Relaxed crystal structures

Y6Sc3C2N6 (P-31m), relaxed in r2SCAN+rVV10:
{"group": "P-31m", "cell": {"a": 5.884, "c": 8.406}, "sites": [["Sc", "1a", 0, 0, 0], ["Sc", "2c", "1/3", "2/3", 0], ["N", "6k", 0.3331, 0, 0.1505], ["Y", "6k", 0.651, 0, 0.3171], ["C", "2d", "1/3", "2/3", 0.5]]}

Y6C3N2 (C2/m), relaxed in r2SCAN+rVV10:
{"group": "C2/m", "cell": {"a": 6.166, "b": 10.703, "c": 6.214, "beta": 109.77}, "sites": [["Y", "4i", 0.2376, 0, 0.2705], ["Y", "8j", 0.2664, 0.3185, 0.2604], ["C", "4g", 0, 0.1692, 0], ["C", "2c", 0, 0, 0.5], ["N", "4h", 0, 0.6652, 0.5]]}

Y4CN2 (R-3m), relaxed in r2SCAN+rVV10:
{"group": "R-3m", "cell": {"a": 3.546, "c": 34.985}, "sites": [["Y", "6c", 0, 0, 0.1187], ["Y", "6c", 0, 0, 0.3724], ["N", "6c", 0, 0, 0.246], ["C", "3a", 0, 0, 0]]}

Y4CN2 (P4122), relaxed in r2SCAN+rVV10:
{"group": "P4_122", "cell": {"a": 7.058, "c": 10.038}, "sites": [["Y", "8d", 0.2612, 0.9914, 0.0137], ["Y", "8d", 0.2594, 0.5062, -0.0037], ["C", "4b", 0.5, 0.2426, 0], ["N", "4a", 0, 0.748, 0], ["N", "4b", 0.5, 0.7517, 0]]}

Y5C2As4 (C2/m), relaxed in r2SCAN+rVV10:
{"group": "C2/m", "cell": {"a": 13.533, "b": 4.027, "c": 9.898, "beta": 117.75}, "sites": [["Y", "4i", 0.2103, 0, 0.3088], ["Y", "4i", 0.5975, 0, 0.9089], ["Y", "2c", 0, 0, 0.5], ["As", "4i", 0.4032, 0, 0.6093], ["As", "4i", 0.8056, 0, 0.1965], ["C", "4i", 0.046, 0, 0.0616]]}

Y5Si3C (P63/mcm), relaxed in r2SCAN+rVV10:
{"group": "P6_3/mcm", "cell": {"a": 8.432, "c": 6.447}, "sites": [["Y", "4d", "1/3", "2/3", 0], ["Y", "6g", 0.2225, 0, 0.25], ["Si", "6g", 0.5896, 0, 0.25], ["C", "2b", 0, 0, 0]]}

Y4B3C4 (P-1), relaxed in r2SCAN+rVV10:
{"group": "P-1", "cell": {"a": 3.562, "b": 3.596, "c": 12.044, "alpha": 92.52, "beta": 100.14, "gamma": 89.79}, "sites": [["Y", "2i", 0.5046, 0.4527, 0.1376], ["Y", "2i", 0.1243, 0.9789, 0.3486], ["B", "1a", 0, 0, 0], ["B", "2i", 0.6547, 0.4932, 0.4538], ["C", "2i", -0.0095, 0.9436, 0.1189], ["C", "2i", 0.6111, 0.4759, 0.3299]]}
